Relaxed surfaces of InIrO4 (P2/c)

Miller indices refer to the conventional cell with roughly a = 4.8 Å, b = 5.7 Å, c = 5.0 Å, beta = 91.0°. A slab's termination, or an adsorbate's site, needn't be the most stable one. Unless it was free, the lattice is the bulk crystal's, which may come from another functional.

A (101) slab (16 In, 16 Ir and 64 O atoms), relaxed in r2SCAN:
96
Lattice="9.228 0 0 -2.0183 9.0046 0 0 0 29.0118" pbc="T T F"
O 4.843 1.864 6.828
O -0.78 6.366 6.828
O 6.987 0.622 8.19
O 1.364 5.124 8.19
Ir 5.501 1.73 8.375
Ir -0.122 6.233 8.374
O 1.796 1.172 8.772
In 2.077 3.269 8.841
O 4.1 3.291 8.775
O 5.401 5.675 8.772
O -1.523 7.793 8.775
In 5.682 7.771 8.841
O 6.267 3.046 9.806
O 0.644 7.548 9.806
O 4.819 0.721 9.887
O -0.804 5.223 9.888
Ir 4.919 4.489 10.113
Ir -0.704 8.991 10.113
In 8.359 3.094 10.428
In 2.736 7.596 10.428
O 8.789 1.019 10.465
O 3.166 5.522 10.465
O 1.245 3.439 10.709
O 4.849 7.941 10.709
O 3.96 3.461 11.548
O -1.663 7.964 11.549
O 2.271 0.944 11.552
O 5.875 5.447 11.552
In 4.396 1.416 11.871
In -1.227 5.918 11.871
Ir 7.896 0.019 11.985
Ir 2.272 4.521 11.985
O 6.554 1.448 12.266
O 8.048 3.784 12.346
O 0.931 5.951 12.266
O 2.425 8.286 12.346
O 8.764 1.228 13.28
O 3.141 5.731 13.28
O 1.629 3.424 13.392
O 5.234 7.927 13.392
In 1.651 1.203 13.554
In 5.256 5.705 13.554
Ir 7.362 2.596 13.697
Ir 1.739 7.098 13.697
O 3.765 1.654 13.915
O 7.37 6.157 13.915
O 5.706 3.615 13.989
O 0.082 8.117 13.989
O 6.377 1.488 15.022
O 0.754 5.99 15.022
O 8.317 3.449 15.097
O 2.694 7.951 15.097
Ir 4.72 2.507 15.315
Ir -0.903 7.009 15.315
In 1.203 3.9 15.458
In 4.808 8.403 15.458
O 1.225 1.679 15.62
O 4.83 6.181 15.62
O 3.318 3.875 15.732
O 6.923 8.377 15.732
O 4.035 1.32 16.666
O 5.529 3.655 16.746
O 7.64 5.822 16.666
O -0.095 8.157 16.746
Ir 0.582 0.582 17.027
Ir 4.187 5.084 17.027
In 7.687 3.687 17.14
In 2.064 8.19 17.14
O 8.122 1.642 17.463
O 0.584 4.159 17.46
O 2.499 6.144 17.463
O 4.189 8.661 17.46
O 1.61 1.664 18.303
O 5.215 6.167 18.303
O 3.294 4.084 18.547
O 6.899 8.586 18.547
In 3.723 2.009 18.583
In 7.328 6.511 18.583
Ir 7.164 0.614 18.899
Ir 1.541 5.116 18.899
O 7.264 4.382 19.124
O 1.64 8.885 19.124
O 5.816 2.057 19.206
O 0.192 6.559 19.206
In 0.777 1.834 20.171
O 7.983 1.812 20.237
O 1.059 3.931 20.24
O 2.36 6.314 20.237
In 4.382 6.336 20.171
O 4.664 8.433 20.24
Ir 6.581 3.373 20.637
Ir 0.958 7.875 20.637
O 5.096 4.481 20.822
O -0.527 8.984 20.822
O 7.239 3.239 22.184
O 1.617 7.741 22.184
